Relaxed surfaces of GeCd2Te4 (I-4)

Miller indices refer to the conventional cell with roughly a = 6.1 Å, c = 12.2 Å. A slab's termination, or an adsorbate's site, needn't be the most stable one. Unless it was free, the lattice is the bulk crystal's, which may come from another functional.

A (100) slab (8 Cd, 4 Ge and 16 Te atoms), relaxed in r2SCAN+rVV10:
28
Lattice="6.1532 0 0 0 12.134 0 0 0 27.29" pbc="T T F"
Te 3.891 10.052 7.28
Te 2.076 7.955 7.486
Ge 3.593 6.005 8.884
Cd 6.035 8.985 9.011
Cd 3.395 11.55 9.594
Te 1.501 4.699 10.053
Te 4.896 1.591 10.392
Te 4.308 7.727 10.783
Te 1.331 10.438 11.006
Cd 3.041 3.243 11.898
Cd 0.169 6.199 12.03
Ge 6.084 0.134 12.218
Te 4.483 10.64 13.482
Te 1.26 1.829 13.638
Te 1.817 7.896 13.652
Te 4.747 4.573 13.808
Ge 3.145 6.201 15.072
Cd 2.908 0.132 15.26
Cd 0.035 9.31 15.392
Te 1.745 4.371 16.284
Te 4.922 1.66 16.507
Te 4.333 7.658 16.898
Te 1.576 10.766 17.237
Cd 5.835 5.483 17.696
Cd 3.195 2.918 18.279
Ge 5.637 12.072 18.406
Te 1 1.888 19.804
Te 5.339 3.985 20.01

A (001) slab (12 Cd, 6 Ge and 24 Te atoms), relaxed in r2SCAN+rVV10 with the first 24 atoms held:
42
Lattice="6.1532 0 0 0 12.3064 0 0 0 32.581" pbc="T T F"
Te 4.313 1.461 11.851
Te 1.84 4.693 11.851
Te 4.313 7.614 11.851
Te 1.84 10.846 11.851
Cd 0 3.077 13.257
Cd 0 9.23 13.257
Te 1.616 1.236 14.663
Te 4.537 4.917 14.663
Te 1.616 7.39 14.663
Te 4.537 11.07 14.663
Ge 0 0 16.291
Cd 3.077 3.077 16.291
Ge 0 6.153 16.291
Cd 3.077 9.23 16.291
Te 4.917 1.616 17.918
Te 1.236 4.537 17.918
Te 4.917 7.769 17.918
Te 1.236 10.69 17.918
Cd 3.077 0 19.324
Cd 3.077 6.153 19.324
Te 1.461 1.84 20.73
Te 4.693 4.313 20.73
Te 1.461 7.993 20.73
Te 4.693 10.466 20.73
Cd 3.076 0.002 8.443
Te 4.57 4.434 8.524
Te 1.579 7.87 8.528
Te 1.325 1.99 8.608
Te 4.824 10.317 8.606
Cd 6.151 6.15 10.14
Ge 3.15 3.188 10.207
Ge 3.002 9.118 10.207
Cd 6.152 12.305 10.282
Ge 3.076 9.23 22.327
Cd 6.032 0.183 22.353
Ge 3.077 3.076 22.439
Cd 0.123 5.969 22.352
Te 4.177 7.444 23.955
Te 1.976 11.015 23.956
Te 4.391 1.594 24.074
Te 1.763 4.557 24.074
Cd 6.152 9.23 24.091

A (103) slab (8 Cd, 4 Ge and 16 Te atoms), relaxed in r2SCAN+rVV10 with the first 11 atoms held:
28
Lattice="6.1532 0 0 -3.0766 11.0452 0 0 0 27.0309" pbc="T T F"
Te 1.236 6.209 11.477
Cd 3.077 8.331 11.764
Te 1.461 10.641 11.928
Ge 0 1.523 12.609
Te 4.917 3.767 13.081
Te -1.461 7.566 13.95
Cd 0 9.998 14.299
Te 1.236 1.067 14.856
Cd 3.077 3.19 15.144
Te 1.461 5.5 15.308
Ge 3.077 7.427 15.989
Te 1.444 6.903 7.13
Te 4.215 0.468 7.586
Cd 2.538 9.257 8.129
Te 4.523 4.741 8.542
Cd -0.396 2.253 8.841
Ge -0.001 6.672 9.175
Te -1.237 8.937 9.726
Te 1.683 1.636 10.592
Cd 3.057 4.139 10.861
Te 1.909 9.732 16.471
Te 4.681 2.373 17.37
Cd -0.03 4.906 17.647
Cd -0.331 9.295 17.976
Te -1.862 6.996 18.293
Ge 2.65 2.449 18.897
Te 1.516 0.302 19.392
Te 1.624 4.447 19.932

A (101) slab (6 Cd, 3 Ge and 12 Te atoms), relaxed in r2SCAN+rVV10 with the first 9 atoms held:
21
Lattice="6.1532 0 0 -3.0766 6.8025 0 0 0 30.277" pbc="T T F"
Te -1.84 4.74 12.111
Cd 0 2.628 12.678
Te 4.693 0.344 13.583
Te 1.84 3.419 14.717
Ge 3.077 1.237 15.422
Te -1.616 6.029 15.789
Cd 0 3.942 16.794
Te 4.313 1.957 17.599
Cd 3.077 6.648 18.166
Te 3.998 3.009 7.682
Cd 0.115 4.151 8.458
Te 1.813 6.169 9.119
Ge 3.074 3.962 9.936
Te 1.35 1.977 10.286
Cd 0.043 6.72 11.317
Te 1.627 4.354 19.005
Te 1.879 0.559 20.189
Ge -0.022 5.111 20.915
Te 4.432 3.235 21.263
Cd 5.748 0.854 21.753
Te 1.337 5.621 23.012
